Relaxed structures from a DFT study of a free-standing (001) film of 6 cation layers cut from polar orthorhombic (Pca21) HfO2; polar axis c, with 1 × (O replaced by 2 F) on each face per 26 Å² cell, faces named by its polarization as cut

They can include metastable forms, forms that only their symmetry keeps from distorting, and reference structures, such as a clean host or a free molecule. Many lattices were held, and may come from another functional. Learned potentials proposed many of the starting structures, and made any amorphous part.

A film (4 F, 12 Hf and 22 O atoms), relaxed in r2SCAN+rVV10:
38
Lattice="5.0147 0 0 0 5.2247 0 0 0 29.2" pbc="T T F"
F 0.313 4.181 6.997
F 2.789 4.608 7.014
O 4.979 1.673 7.38
Hf 1.308 0.441 8.056
Hf 4.056 3.203 8.31
O 2.507 1.853 9.009
O 2.657 4.44 9.419
O 0.119 4.79 9.475
O 4.903 2.27 9.917
Hf 3.607 0.723 10.596
Hf 1.434 3.367 10.694
O 2.731 2.275 11.713
O 2.25 4.958 11.808
O 4.742 0.879 12.305
O 0.21 3.535 12.322
Hf 3.919 2.461 13.419
Hf 1.044 5.096 13.45
O 2.468 1.118 14.368
O 2.492 3.707 14.373
O 5 1.275 14.825
O 4.975 3.865 14.83
Hf 3.552 5.111 15.748
Hf 1.412 2.522 15.779
O 2.718 1.448 16.875
O 2.234 4.104 16.893
O 4.757 0.024 17.39
O 0.224 2.707 17.486
Hf 3.942 1.615 18.504
Hf 1.1 4.26 18.602
O 2.396 2.714 19.281
O 2.627 0.193 19.724
O 0.151 0.543 19.779
O 0.001 3.131 20.191
Hf 1.55 1.781 20.888
Hf 3.816 4.544 21.142
O 2.473 3.31 21.819
F 0.279 0.383 22.185
F 2.818 0.801 22.203

A film (4 F, 12 Hf and 22 O atoms), relaxed in r2SCAN+rVV10:
38
Lattice="5.0147 0 0 0 5.2247 0 0 0 29.4" pbc="T T F"
F 4.061 3.352 6.976
O 3.609 0.72 7.052
F 1.277 1.132 7.413
Hf 4.969 4.939 7.974
Hf 2.947 2.153 8.25
O 1.38 3.495 8.552
O 4.529 1.169 9.396
O 4.006 3.84 9.53
O 2.165 1.505 10.084
Hf 0.582 2.758 10.453
Hf 3.417 0.123 10.958
O 1.744 4.213 11.248
O 4.968 1.286 11.925
O 4.452 3.801 12.13
O 2.667 0.813 12.812
Hf 0.977 4.916 13.117
Hf 3.844 2.316 13.539
O 2.139 3.407 13.833
O 0.368 1.18 14.524
O 4.867 3.888 14.742
O 3.106 1.669 15.446
Hf 1.397 2.752 15.727
Hf 4.258 0.15 16.152
O 2.55 4.278 16.438
O 0.778 1.274 17.124
O 0.262 3.789 17.352
O 3.518 0.797 18.061
Hf 1.821 4.914 18.325
Hf 4.637 2.334 18.772
O 2.978 3.435 19.097
O 1.189 1.21 19.698
O 0.702 3.903 19.949
O 3.89 1.648 20.724
Hf 2.178 2.715 21.048
Hf 0.182 0.203 21.303
F 3.497 4.24 21.728
O 1.409 1.358 22.239
F 1.088 3.926 22.424

A film (4 F, 12 Hf and 22 O atoms), relaxed in r2SCAN+rVV10:
38
Lattice="5.0147 0 0 0 5.2247 0 0 0 29.7" pbc="T T F"
F 0.132 2.243 6.998
F 2.66 2.319 7.239
O 0.22 4.748 7.577
Hf 1.31 1.024 8.169
Hf 4.047 3.439 8.406
O 2.727 4.942 8.824
O 4.955 1.762 9.487
O 2.418 2.118 9.798
O 4.757 4.189 10.214
Hf 3.493 0.558 10.685
Hf 0.992 2.849 11.137
O 2.219 4.472 11.569
O 4.926 1.26 12.061
O 2.436 1.677 12.404
O 0.125 3.708 12.867
Hf 1.371 0.078 13.339
Hf 3.891 2.376 13.753
O 2.568 3.925 14.305
O 4.961 0.839 14.629
O 2.44 1.178 15.023
O 4.805 3.329 15.487
Hf 3.432 4.772 16.01
Hf 1.024 1.999 16.354
O 4.668 0.713 17.103
O 2.565 3.234 17.164
O 2.2 0.565 17.617
O 0.222 2.976 18.171
Hf 3.633 1.755 18.623
Hf 1.331 4.428 18.996
O 4.897 0.488 19.608
O 2.898 3.329 19.871
O 2.517 0.758 20.224
O 0.554 3.634 20.913
Hf 3.956 4.84 21.354
Hf 1.905 2.267 21.53
F 0.341 0.998 22.174
O 3.099 3.455 22.455
F 2.909 0.837 22.702
